Relaxed structures from a DFT study of the Si vacancy at the Si core of the basal 90° Shockley partial in SiC (P63mc)

They can include metastable forms and reference structures, such as a clean host or a free molecule. Learned potentials proposed many of the starting structures, and made any amorphous part.

The defect in the dipole's cell (C448Si447), relaxed in r2SCAN:
895
Lattice="19.5304 -20.1947 -1.4829 17.7455 20.1947 1.5496 0 0 12.3107" pbc="T T T"
C 7.011 -2.975 -0.085
Si 5.33 -2.251 -0.1
C 19.076 -17.973 -0.013
Si 20.879 -17.347 -0.021
C 20.967 -15.453 -0.001
C 15.658 -15.438 0.01
Si 17.437 -14.809 0.008
Si 22.763 -14.829 0.001
C 17.486 -12.914 0.022
C 22.807 -12.922 0.023
Si 15.722 -12.287 0.025
Si 21.035 -12.286 0.024
Si 26.385 -12.321 0.044
C 10.429 -10.414 0.028
C 15.733 -10.403 0.037
C 21.054 -10.387 0.039
C 26.399 -10.404 0.048
Si 13.962 -9.782 0.037
Si 19.274 -9.758 0.041
Si 24.621 -9.749 0.045
C 8.651 -7.947 0.005
C 29.98 -7.849 0.05
Si 10.424 -7.355 0.038
C 31.817 -5.33 0.036
Si 6.936 -4.848 -0.033
Si 28.231 -4.649 0.046
C 33.721 -2.813 0.015
C 28.282 -2.744 0.035
Si 31.946 -2.164 0.015
C 13.947 -7.901 0.051
C 19.262 -7.858 0.055
C 24.624 -7.83 0.054
Si 15.703 -7.259 0.057
Si 21.036 -7.222 0.056
Si 26.409 -7.187 0.059
C 10.418 -5.505 0.06
C 15.657 -5.373 0.077
C 20.993 -5.326 0.07
C 26.412 -5.265 0.068
Si 12.146 -4.818 0.08
Si 17.406 -4.725 0.077
Si 22.767 -4.675 0.075
C 12.091 -2.933 0.124
C 17.295 -2.831 0.094
C 22.669 -2.775 0.098
Si 15.496 -2.218 0.11
Si 20.831 -2.177 0.092
Si 26.474 -2.092 0.075
C 15.271 -0.333 0.137
C 20.618 -0.289 0.111
Si 18.793 0.331 0.11
Si 10.325 -2.407 0.153
Si 13.438 0.277 0.188
C 9.901 -0.574 0.448
C 8.31 -0.557 1.099
Si 7.892 -2.389 1.441
C 2.918 -0.316 1.425
Si 4.749 0.293 1.373
C 4.926 2.183 1.435
Si 6.77 2.765 1.439
Si 18.215 -17.338 1.528
C 23.645 -15.473 1.535
C 18.308 -15.445 1.542
Si 20.093 -14.814 1.541
Si 7.77 -7.345 1.538
C 7.782 -5.49 1.521
C 4.433 -2.871 1.452
Si 2.706 -2.211 1.459
C 34.842 -0.296 1.529
C 29.461 -0.23 1.549
Si 36.653 0.331 1.525
C 6.812 4.673 1.494
Si 10.433 10.422 1.542
C 15.8 12.308 1.535
C 21.1 12.291 1.535
Si 17.583 12.934 1.531
Si 22.873 12.893 1.535
Si 12.245 12.961 1.532
C 17.642 14.827 1.514
C 22.909 14.77 1.513
Si 14.096 15.481 1.515
Si 19.432 15.456 1.507
C 19.546 17.353 1.478
Si 17.799 17.996 1.486
Si 14.8 -14.797 1.551
C 14.842 -12.908 1.563
C 20.142 -12.913 1.559
C 25.483 -12.95 1.576
Si 13.082 -12.277 1.563
Si 18.374 -12.285 1.562
Si 23.707 -12.297 1.567
C 13.086 -10.408 1.573
C 18.388 -10.393 1.576
C 23.727 -10.39 1.58
Si 11.313 -9.806 1.57
Si 16.613 -9.766 1.578
Si 27.293 -9.758 1.591
Si 21.947 -9.748 1.58
C 11.306 -7.943 1.577
C 16.596 -7.874 1.593
C 21.945 -7.838 1.592
C 27.304 -7.833 1.595
Si 13.059 -7.298 1.592
Si 18.362 -7.239 1.595
Si 23.729 -7.194 1.594
Si 29.095 -7.207 1.594
C 13.027 -5.423 1.615
C 18.313 -5.35 1.611
C 23.71 -5.28 1.603
C 29.121 -5.296 1.591
Si 9.546 -4.915 1.6
Si 14.762 -4.752 1.62
Si 20.074 -4.706 1.61
Si 30.937 -4.686 1.58
Si 25.506 -4.607 1.608
C 14.662 -2.859 1.647
C 19.963 -2.812 1.623
C 31.016 -2.782 1.567
C 25.492 -2.651 1.625
Si 18.149 -2.2 1.632
Si 34.655 -2.189 1.551
Si 23.609 -2.127 1.607
Si 29.231 -2.121 1.572
C 17.947 -0.314 1.645
C 23.449 -0.238 1.609
Si 21.509 0.369 1.628
Si 31.301 0.371 1.553
C 10.51 2.082 1.645
C 15.948 2.202 1.635
C 21.274 2.247 1.615
C 31.52 2.253 1.556
C 26.385 2.438 1.579
Si 12.306 2.765 1.64
Si 17.71 2.841 1.621
Si 23.001 2.918 1.627
Si 33.307 2.867 1.551
Si 28.081 2.969 1.563
C 12.237 4.667 1.598
C 17.618 4.729 1.597
C 22.924 4.789 1.598
C 28.169 4.849 1.565
Si 8.621 5.281 1.559
Si 14.021 5.328 1.594
Si 19.381 5.373 1.592
Si 24.674 5.443 1.594
Si 29.923 5.433 1.565
C 8.633 7.212 1.553
C 13.993 7.234 1.573
C 19.34 7.265 1.574
C 24.644 7.313 1.578
C 29.948 7.31 1.573
Si 12.204 7.855 1.566
Si 17.559 7.883 1.571
Si 22.871 7.905 1.574
Si 28.177 7.92 1.573
C 12.209 9.766 1.55
C 17.551 9.773 1.555
C 22.857 9.776 1.56
Si 15.776 10.406 1.551
Si 21.089 10.405 1.553
Si 26.399 10.385 1.566
C 9.561 -3.085 1.663
Si 12.876 -2.261 1.672
Si 16.124 0.31 1.665
C 12.585 -0.379 1.753
Si 10.709 0.184 1.887
Si 7.488 0.207 2.749
C 5.613 -0.358 2.882
Si 6.936 -4.848 3.045
C 7.011 -2.975 2.993
Si 5.33 -2.251 2.978
Si 2.055 0.321 2.973
Si 28.554 0.456 3.045
C 7.679 2.104 2.968
C 2.223 2.213 2.994
Si 4.041 2.825 2.983
Si 5.921 5.329 3.035
C 20.287 14.812 3.05
Si 22.069 15.427 3.044
C 16.884 17.364 3.03
C 19.079 -17.971 3.064
Si 20.881 -17.346 3.056
C 20.969 -15.452 3.076
C 15.669 -15.432 3.085
Si 17.444 -14.806 3.083
Si 22.764 -14.828 3.078
C 17.49 -12.91 3.098
C 22.808 -12.922 3.101
Si 15.727 -12.281 3.1
Si 21.035 -12.285 3.1
Si 26.385 -12.321 3.122
C 10.428 -10.412 3.107
C 15.735 -10.399 3.113
C 21.054 -10.387 3.114
C 26.399 -10.403 3.127
Si 13.962 -9.78 3.115
Si 19.275 -9.757 3.117
Si 24.621 -9.748 3.122
C 8.651 -7.945 3.083
C 13.947 -7.9 3.129
C 19.263 -7.857 3.131
C 29.981 -7.85 3.137
C 24.625 -7.829 3.131
Si 10.424 -7.354 3.116
Si 15.703 -7.259 3.134
Si 21.038 -7.22 3.132
Si 26.409 -7.183 3.133
C 10.418 -5.505 3.138
C 20.997 -5.324 3.142
C 26.41 -5.26 3.141
C 31.821 -5.333 3.122
Si 22.774 -4.67 3.139
Si 28.221 -4.629 3.128
C 22.69 -2.768 3.135
C 33.734 -2.819 3.098
C 28.26 -2.71 3.118
Si 20.848 -2.181 3.149
Si 31.967 -2.165 3.099
C 32.199 -0.277 3.057
Si 33.998 0.341 3.069
Si 24.331 0.455 3.145
C 34.171 2.231 3.08
C 28.901 2.321 3.106
Si 9.542 2.688 3.136
Si 30.682 2.898 3.095
Si 25.614 2.956 3.124
C 9.524 4.621 3.115
C 14.937 4.708 3.137
C 20.281 4.747 3.131
C 25.549 4.841 3.139
C 30.773 4.785 3.103
Si 11.318 5.29 3.127
Si 16.71 5.355 3.131
Si 22.034 5.399 3.133
Si 27.298 5.466 3.105
C 11.309 7.212 3.107
C 16.672 7.252 3.112
C 21.995 7.281 3.115
C 27.294 7.331 3.111
Si 9.529 7.856 3.093
Si 14.885 7.869 3.109
Si 20.22 7.893 3.11
Si 25.521 7.92 3.114
C 9.538 9.776 3.082
C 14.883 9.768 3.092
C 20.207 9.775 3.095
C 25.512 9.781 3.106
Si 13.106 10.408 3.087
Si 18.438 10.408 3.09
Si 23.739 10.394 3.097
C 13.129 12.319 3.074
C 18.457 12.303 3.073
C 23.741 12.267 3.079
Si 14.92 12.941 3.071
Si 20.234 12.924 3.07
C 14.975 14.838 3.056
Si 16.775 15.466 3.05
C 15.656 -5.374 3.154
Si 12.146 -4.818 3.158
Si 17.406 -4.726 3.152
C 12.09 -2.933 3.202
C 17.294 -2.833 3.167
Si 10.325 -2.407 3.231
Si 15.495 -2.219 3.185
Si 26.437 -2.04 3.198
C 15.268 -0.335 3.21
C 20.659 -0.295 3.152
Si 18.815 0.33 3.167
C 13.25 2.168 3.189
C 18.624 2.219 3.157
C 23.897 2.29 3.154
Si 15.025 2.817 3.169
Si 20.373 2.862 3.151
Si 13.437 0.277 3.264
C 26.557 -0.182 3.392
C 9.9 -0.574 3.526
C 8.309 -0.557 4.177
C 4.432 -2.871 4.529
Si 7.892 -2.389 4.519
Si 2.706 -2.211 4.537
C 2.916 -0.316 4.503
C 29.563 -0.217 4.515
Si 4.748 0.293 4.451
C 4.926 2.184 4.513
Si 6.769 2.765 4.517
C 17.985 19.892 4.544
Si 18.219 -17.335 4.606
C 23.645 -15.473 4.613
C 18.311 -15.443 4.62
Si 14.822 -14.775 4.628
Si 20.095 -14.813 4.618
C 14.852 -12.893 4.64
C 20.144 -12.912 4.636
Si 13.086 -12.273 4.641
Si 18.376 -12.283 4.639
Si 23.707 -12.296 4.644
Si 11.313 -9.805 4.648
Si 7.769 -7.344 4.615
C 7.782 -5.489 4.598
C 31.012 -2.779 4.649
Si 34.662 -2.189 4.631
Si 29.228 -2.084 4.638
C 34.854 -0.295 4.608
Si 36.659 0.332 4.604
Si 31.357 0.373 4.578
C 31.548 2.262 4.62
Si 33.325 2.873 4.62
C 6.812 4.673 4.572
C 28.167 4.873 4.647
Si 8.621 5.281 4.637
Si 29.933 5.447 4.643
C 8.632 7.212 4.631
Si 12.204 7.855 4.644
Si 17.558 7.882 4.648
C 12.21 9.766 4.629
C 17.551 9.773 4.632
C 22.856 9.778 4.637
Si 10.433 10.421 4.624
Si 15.776 10.406 4.628
Si 21.089 10.405 4.631
Si 26.398 10.387 4.644
C 15.8 12.308 4.613
C 21.1 12.291 4.613
Si 17.583 12.934 4.609
Si 22.872 12.894 4.613
Si 12.246 12.959 4.614
C 17.642 14.826 4.592
C 22.909 14.77 4.591
Si 14.101 15.478 4.597
Si 19.432 15.456 4.584
C 19.547 17.353 4.556
Si 17.8 17.996 4.564
C 25.482 -12.949 4.654
C 13.087 -10.405 4.652
C 18.389 -10.392 4.653
C 23.726 -10.39 4.657
Si 16.614 -9.765 4.656
Si 21.945 -9.751 4.657
Si 27.292 -9.755 4.668
C 11.306 -7.943 4.655
C 16.596 -7.874 4.67
C 21.939 -7.844 4.669
C 27.301 -7.827 4.673
Si 13.059 -7.298 4.67
Si 18.362 -7.239 4.672
Si 23.719 -7.202 4.67
Si 29.09 -7.194 4.675
C 13.028 -5.423 4.692
C 18.313 -5.35 4.686
C 23.691 -5.297 4.677
C 29.111 -5.271 4.675
Si 9.546 -4.915 4.678
Si 14.763 -4.752 4.697
Si 20.075 -4.706 4.682
Si 30.934 -4.679 4.661
Si 25.477 -4.63 4.679
C 9.561 -3.085 4.742
C 14.663 -2.859 4.724
C 19.967 -2.812 4.685
C 25.417 -2.719 4.686
Si 12.877 -2.261 4.75
Si 18.152 -2.2 4.7
Si 23.566 -2.137 4.677
C 17.95 -0.314 4.703
C 23.386 -0.25 4.66
Si 16.125 0.309 4.733
Si 21.511 0.357 4.677
C 10.51 2.082 4.722
C 15.947 2.201 4.708
C 21.272 2.239 4.685
C 26.413 2.394 4.739
Si 12.306 2.765 4.716
Si 17.709 2.84 4.692
Si 23.009 2.889 4.689
Si 28.141 3.024 4.657
C 12.237 4.667 4.675
C 17.617 4.728 4.671
C 22.924 4.773 4.67
Si 14.021 5.327 4.671
Si 19.38 5.372 4.665
Si 24.667 5.443 4.664
C 13.993 7.234 4.65
C 19.339 7.264 4.65
C 24.641 7.314 4.655
C 29.949 7.319 4.651
Si 22.87 7.907 4.651
Si 28.176 7.924 4.65
C 12.586 -0.379 4.83
Si 10.709 0.184 4.965
Si 26.709 0.573 5.072
Si 7.488 0.207 5.827
C 5.612 -0.358 5.96
Si 28.842 0.57 6.038
C 7.679 2.104 6.046
C 19.076 -17.97 6.145
Si 20.879 -17.346 6.135
Si 6.936 -4.848 6.123
C 7.011 -2.975 6.071
Si 5.33 -2.251 6.056
C 32.202 -0.27 6.126
Si 2.054 0.322 6.054
Si 34.003 0.345 6.144
C 2.222 2.213 6.073
Si 4.04 2.825 6.061
Si 5.921 5.329 6.113
Si 20.233 12.924 6.148
C 14.977 14.836 6.137
C 20.287 14.813 6.127
Si 22.069 15.427 6.121
Si 16.777 15.465 6.129
C 16.889 17.363 6.11
C 20.968 -15.452 6.155
C 15.675 -15.427 6.164
Si 17.448 -14.803 6.163
Si 22.763 -14.828 6.156
C 17.493 -12.909 6.177
C 22.808 -12.922 6.179
Si 15.73 -12.277 6.181
Si 21.035 -12.286 6.179
Si 26.385 -12.32 6.2
C 10.428 -10.412 6.185
C 15.736 -10.396 6.193
C 21.052 -10.389 6.193
C 26.398 -10.402 6.204
Si 13.963 -9.78 6.194
Si 19.273 -9.758 6.196
Si 24.62 -9.749 6.199
C 8.651 -7.944 6.16
C 13.947 -7.9 6.207
C 19.259 -7.859 6.209
C 24.62 -7.83 6.209
C 29.979 -7.844 6.213
Si 10.425 -7.354 6.194
Si 15.704 -7.258 6.213
Si 21.032 -7.225 6.21
Si 26.405 -7.182 6.211
C 10.418 -5.505 6.216
C 15.658 -5.373 6.231
C 20.987 -5.33 6.22
C 26.393 -5.26 6.22
C 31.819 -5.331 6.2
Si 12.146 -4.818 6.236
Si 17.408 -4.725 6.229
Si 22.76 -4.682 6.214
Si 28.189 -4.593 6.203
C 17.299 -2.831 6.242
C 22.658 -2.782 6.211
C 33.732 -2.817 6.175
C 28.179 -2.622 6.189
Si 20.827 -2.178 6.222
Si 31.964 -2.16 6.174
C 20.616 -0.294 6.206
Si 18.797 0.329 6.231
C 18.613 2.219 6.229
C 34.178 2.235 6.158
C 23.86 2.271 6.243
C 29.015 2.421 6.177
Si 9.543 2.688 6.214
Si 15.024 2.816 6.244
Si 20.362 2.86 6.218
Si 25.556 2.995 6.242
Si 30.759 2.953 6.169
C 9.524 4.621 6.193
C 14.937 4.707 6.214
C 20.275 4.745 6.205
C 30.806 4.824 6.178
C 25.534 4.852 6.214
Si 11.319 5.29 6.205
Si 16.71 5.354 6.206
Si 22.028 5.395 6.201
Si 27.291 5.475 6.187
C 11.309 7.212 6.185
C 16.672 7.252 6.189
C 21.993 7.28 6.189
C 27.29 7.335 6.19
Si 9.528 7.856 6.171
Si 14.885 7.869 6.186
Si 20.218 7.892 6.186
Si 25.517 7.924 6.19
C 9.537 9.776 6.162
C 14.884 9.768 6.17
C 20.207 9.775 6.172
C 25.511 9.784 6.183
Si 13.106 10.407 6.166
Si 18.437 10.408 6.168
Si 23.738 10.396 6.174
C 13.13 12.318 6.155
C 18.457 12.303 6.151
C 23.741 12.268 6.157
Si 14.921 12.94 6.15
C 12.091 -2.933 6.28
Si 10.325 -2.407 6.309
Si 15.498 -2.218 6.261
Si 26.242 -2.08 6.266
C 15.273 -0.334 6.284
Si 13.439 0.277 6.339
Si 24.069 0.381 6.284
C 13.25 2.168 6.266
C 25.832 -0.238 6.461
C 9.901 -0.574 6.604
C 8.31 -0.557 7.255
Si 4.748 0.293 7.529
C 4.432 -2.871 7.608
Si 7.892 -2.389 7.596
Si 2.706 -2.211 7.616
C 2.916 -0.316 7.582
C 29.599 -0.2 7.594
C 4.925 2.184 7.591
Si 6.769 2.765 7.595
C 6.812 4.673 7.65
C 19.547 17.353 7.635
Si 17.801 17.997 7.643
C 17.983 19.893 7.627
Si 18.216 -17.336 7.689
C 23.645 -15.473 7.691
C 18.31 -15.444 7.7
Si 14.815 -14.783 7.705
Si 20.094 -14.814 7.698
C 14.848 -12.898 7.717
C 20.143 -12.913 7.715
C 25.482 -12.949 7.731
Si 13.084 -12.277 7.721
Si 18.375 -12.284 7.719
Si 23.707 -12.297 7.723
C 13.087 -10.408 7.73
C 18.388 -10.393 7.733
C 23.724 -10.39 7.735
Si 11.313 -9.805 7.726
Si 16.614 -9.765 7.736
Si 21.942 -9.754 7.735
Si 27.291 -9.754 7.746
C 11.307 -7.943 7.733
C 16.596 -7.874 7.75
C 21.933 -7.848 7.747
Si 7.769 -7.345 7.693
Si 13.06 -7.297 7.748
Si 23.712 -7.208 7.749
Si 29.085 -7.185 7.747
C 7.782 -5.489 7.676
C 29.099 -5.251 7.742
Si 30.926 -4.672 7.734
C 30.993 -2.771 7.717
Si 34.657 -2.188 7.708
Si 29.204 -2.063 7.7
C 34.838 -0.292 7.695
Si 36.652 0.333 7.687
Si 31.381 0.382 7.661
C 31.569 2.27 7.702
Si 33.338 2.878 7.703
Si 28.155 3.028 7.715
C 17.615 4.728 7.748
C 22.909 4.78 7.745
C 28.166 4.875 7.721
Si 8.621 5.281 7.714
Si 14.022 5.327 7.749
Si 19.377 5.373 7.741
Si 24.651 5.454 7.74
Si 29.937 5.451 7.718
C 8.632 7.211 7.709
C 13.993 7.234 7.728
C 19.338 7.264 7.727
C 24.636 7.319 7.731
C 29.948 7.321 7.728
Si 12.204 7.856 7.722
Si 17.558 7.882 7.725
Si 22.865 7.91 7.726
Si 28.175 7.923 7.73
C 12.208 9.768 7.706
C 17.55 9.773 7.71
C 22.855 9.779 7.714
Si 10.432 10.424 7.701
Si 15.777 10.405 7.706
Si 21.087 10.406 7.708
Si 26.398 10.388 7.721
C 15.801 12.307 7.691
C 21.099 12.292 7.69
Si 17.584 12.934 7.687
Si 22.872 12.895 7.691
Si 12.246 12.962 7.692
C 17.643 14.826 7.67
C 22.908 14.77 7.669
Si 14.1 15.479 7.674
Si 19.432 15.456 7.662
C 27.299 -7.825 7.751
Si 18.361 -7.239 7.751
C 13.029 -5.423 7.77
C 18.312 -5.349 7.765
C 23.674 -5.308 7.758
Si 9.547 -4.915 7.756
Si 14.764 -4.751 7.775
Si 20.073 -4.706 7.762
Si 25.454 -4.653 7.767
C 9.561 -3.085 7.819
C 14.666 -2.857 7.801
C 19.964 -2.809 7.769
C 25.354 -2.76 7.79
Si 12.879 -2.26 7.827
Si 18.149 -2.197 7.78
Si 23.496 -2.153 7.77
C 17.944 -0.311 7.782
C 23.166 -0.278 7.764
Si 16.123 0.31 7.811
Si 21.397 0.349 7.765
C 10.511 2.082 7.8
C 15.944 2.201 7.786
C 21.235 2.24 7.764
C 26.413 2.4 7.779
Si 12.307 2.765 7.794
Si 17.704 2.84 7.768
Si 22.966 2.898 7.757
C 12.237 4.667 7.753
C 12.589 -0.378 7.908
Si 10.711 0.184 8.042
Si 26.586 0.556 8.016
Si 7.489 0.207 8.904
C 5.613 -0.358 9.038
C 7.011 -2.975 9.148
Si 5.33 -2.251 9.134
Si 2.053 0.322 9.132
Si 28.757 0.539 9.074
C 7.679 2.104 9.123
Si 4.04 2.825 9.14
C 19.074 -17.972 9.224
Si 20.878 -17.347 9.214
C 20.967 -15.453 9.233
C 15.664 -15.435 9.242
Si 17.441 -14.808 9.242
Si 22.763 -14.829 9.235
C 8.651 -7.946 9.238
Si 6.936 -4.848 9.201
C 33.724 -2.813 9.249
Si 31.952 -2.16 9.248
C 32.163 -0.267 9.234
Si 33.983 0.346 9.238
C 2.221 2.213 9.152
C 34.172 2.235 9.244
C 28.981 2.382 9.238
Si 30.738 2.935 9.241
Si 5.921 5.329 9.19
Si 9.528 7.856 9.248
C 9.536 9.776 9.237
C 14.884 9.768 9.248
C 20.205 9.777 9.25
Si 13.107 10.408 9.243
Si 18.437 10.408 9.246
C 13.131 12.318 9.231
C 18.457 12.304 9.229
C 23.741 12.268 9.234
Si 14.921 12.941 9.228
Si 20.233 12.925 9.226
C 14.977 14.837 9.214
C 20.288 14.813 9.205
Si 22.069 15.427 9.199
Si 16.776 15.466 9.207
C 16.886 17.365 9.187
C 17.489 -12.912 9.255
C 22.807 -12.923 9.257
Si 15.725 -12.283 9.259
Si 21.034 -12.287 9.258
Si 26.384 -12.32 9.277
C 10.428 -10.414 9.261
C 15.734 -10.4 9.272
C 21.052 -10.39 9.272
C 26.398 -10.402 9.281
Si 13.962 -9.781 9.272
Si 19.273 -9.759 9.274
Si 24.619 -9.75 9.278
C 13.947 -7.9 9.285
C 19.258 -7.86 9.288
C 24.62 -7.831 9.287
C 29.98 -7.846 9.282
Si 10.425 -7.354 9.271
Si 15.704 -7.258 9.291
Si 21.031 -7.225 9.289
Si 26.404 -7.183 9.293
C 10.418 -5.505 9.293
C 15.658 -5.372 9.31
C 20.985 -5.33 9.302
C 26.389 -5.26 9.304
C 31.817 -5.329 9.271
Si 12.147 -4.818 9.313
Si 17.408 -4.723 9.309
Si 22.756 -4.685 9.305
Si 28.182 -4.593 9.276
C 17.3 -2.829 9.324
C 22.647 -2.786 9.322
C 28.161 -2.614 9.26
Si 15.498 -2.217 9.341
Si 20.813 -2.177 9.317
Si 26.208 -2.082 9.331
C 20.571 -0.293 9.316
Si 18.772 0.329 9.327
Si 23.934 0.383 9.296
C 13.251 2.168 9.345
C 18.601 2.22 9.312
C 23.834 2.279 9.297
Si 9.543 2.688 9.291
Si 15.025 2.816 9.324
Si 20.345 2.865 9.298
Si 25.538 3.003 9.288
C 9.525 4.621 9.271
C 14.938 4.707 9.293
C 20.269 4.749 9.284
C 30.794 4.809 9.253
C 25.526 4.853 9.279
Si 11.319 5.29 9.283
Si 16.711 5.354 9.286
Si 22.019 5.406 9.276
Si 27.291 5.464 9.267
C 11.309 7.212 9.262
C 16.673 7.252 9.267
C 21.99 7.286 9.266
C 27.289 7.327 9.269
Si 14.885 7.869 9.264
Si 20.216 7.894 9.264
Si 25.517 7.925 9.267
C 25.512 9.784 9.26
Si 23.738 10.396 9.251
C 12.092 -2.933 9.357
Si 10.326 -2.407 9.386
C 15.275 -0.332 9.366
C 25.671 -0.244 9.399
Si 13.44 0.277 9.419
C 9.902 -0.574 9.682
C 8.311 -0.557 10.332
Si 4.749 0.293 10.606
C 4.432 -2.871 10.685
Si 7.892 -2.389 10.674
Si 2.706 -2.211 10.693
C 2.917 -0.316 10.659
C 29.419 -0.196 10.727
C 4.926 2.183 10.669
Si 6.769 2.765 10.672
C 6.812 4.673 10.727
C 17.642 14.827 10.748
C 22.909 14.77 10.746
Si 14.097 15.481 10.749
Si 19.432 15.456 10.74
C 19.546 17.354 10.712
Si 17.799 17.997 10.721
C 17.98 19.893 10.705
Si 18.209 -17.339 10.766
C 23.645 -15.473 10.769
C 18.305 -15.447 10.778
Si 14.8 -14.798 10.783
Si 20.091 -14.815 10.776
C 14.842 -12.909 10.794
C 20.141 -12.914 10.793
C 25.482 -12.95 10.809
Si 13.081 -12.28 10.797
Si 18.373 -12.286 10.796
Si 23.707 -12.297 10.8
C 13.086 -10.41 10.806
C 18.388 -10.394 10.811
C 23.725 -10.39 10.813
Si 11.313 -9.806 10.803
Si 16.613 -9.767 10.813
Si 21.944 -9.751 10.813
Si 27.292 -9.757 10.823
C 11.307 -7.943 10.81
C 16.596 -7.875 10.828
C 21.938 -7.844 10.825
C 27.301 -7.83 10.827
Si 7.77 -7.345 10.771
Si 13.059 -7.298 10.825
Si 18.361 -7.239 10.829
Si 23.718 -7.203 10.829
Si 29.09 -7.198 10.817
C 7.782 -5.49 10.754
C 13.028 -5.423 10.848
C 18.312 -5.349 10.845
C 23.687 -5.297 10.842
C 29.109 -5.277 10.803
Si 9.547 -4.915 10.833
Si 20.073 -4.705 10.846
Si 30.927 -4.676 10.805
C 30.992 -2.769 10.784
Si 34.652 -2.188 10.785
Si 29.196 -2.089 10.782
C 34.832 -0.293 10.775
Si 36.648 0.332 10.766
Si 31.293 0.385 10.762
C 21.235 2.247 10.84
C 31.533 2.263 10.785
C 26.384 2.393 10.819
Si 22.958 2.926 10.82
Si 33.316 2.871 10.784
Si 28.138 2.973 10.794
C 12.238 4.667 10.83
C 17.617 4.729 10.83
C 22.906 4.795 10.815
C 28.158 4.836 10.8
Si 8.621 5.281 10.792
Si 14.022 5.327 10.827
Si 19.378 5.374 10.824
Si 29.925 5.432 10.797
Si 24.652 5.459 10.816
C 8.632 7.211 10.786
C 13.993 7.234 10.806
C 19.339 7.265 10.807
C 24.636 7.323 10.805
C 29.944 7.307 10.806
Si 12.204 7.856 10.799
Si 17.558 7.882 10.804
Si 22.865 7.911 10.804
Si 28.175 7.92 10.808
C 12.209 9.767 10.783
C 17.551 9.773 10.788
C 22.854 9.78 10.792
Si 10.432 10.423 10.774
Si 15.777 10.406 10.784
Si 21.087 10.406 10.786
Si 26.398 10.386 10.8
C 15.801 12.308 10.769
C 21.099 12.292 10.768
Si 17.584 12.934 10.765
Si 22.872 12.894 10.769
Si 12.245 12.963 10.766
Si 14.763 -4.751 10.853
Si 25.471 -4.635 10.858
C 9.561 -3.085 10.896
C 14.665 -2.858 10.879
C 19.962 -2.809 10.862
C 25.399 -2.714 10.904
Si 12.878 -2.26 10.905
Si 18.147 -2.196 10.867
Si 23.518 -2.142 10.869
C 17.943 -0.31 10.881
C 23.172 -0.265 10.859
Si 16.122 0.31 10.899
Si 21.389 0.36 10.861
Si 26.137 0.595 10.947
C 10.511 2.082 10.878
C 15.945 2.202 10.869
Si 12.307 2.765 10.872
Si 17.705 2.841 10.854
C 12.589 -0.378 10.986
Si 10.711 0.184 11.12
Si 7.489 0.207 11.981
C 5.613 -0.358 12.115
C 26.91 -0.282 12.246
Si 2.055 0.321 12.207
C 7.679 2.104 12.201
C 2.222 2.212 12.228
Si 4.041 2.825 12.217
C 32.131 -0.27 12.308
Si 33.966 0.343 12.311
Si 24.002 0.523 12.322
Si 28.647 0.452 12.348
C 34.159 2.231 12.321
C 28.923 2.309 12.333
Si 30.691 2.901 12.329
C 9.525 4.621 12.348
C 30.775 4.783 12.334
C 25.528 4.866 12.343
Si 5.921 5.329 12.268
Si 27.294 5.459 12.346
C 11.309 7.212 12.34
C 16.672 7.252 12.346
C 21.995 7.283 12.347
C 27.293 7.325 12.344
Si 9.528 7.856 12.325
Si 14.885 7.869 12.342
Si 20.219 7.893 12.344
Si 25.519 7.918 12.346
C 9.537 9.776 12.314
C 14.884 9.768 12.325
C 20.207 9.776 12.328
C 25.512 9.78 12.338
Si 13.106 10.408 12.32
Si 18.437 10.408 12.324
Si 23.739 10.394 12.33
C 13.13 12.319 12.307
C 18.457 12.303 12.306
C 23.741 12.267 12.312
Si 14.92 12.942 12.304
Si 20.234 12.924 12.304
C 14.975 14.839 12.29
C 20.288 14.813 12.283
Si 22.069 15.427 12.277
Si 16.774 15.467 12.284
C 16.882 17.365 12.264
C 13.251 2.168 12.424
C 18.616 2.221 12.396
C 23.828 2.349 12.364
Si 9.543 2.688 12.369
Si 15.025 2.817 12.404
Si 20.363 2.866 12.386
Si 25.573 3.005 12.408
C 14.938 4.708 12.371
C 20.278 4.749 12.367
Si 11.319 5.29 12.36
Si 16.711 5.354 12.365
Si 22.03 5.402 12.364
C 17.984 19.892 13.779
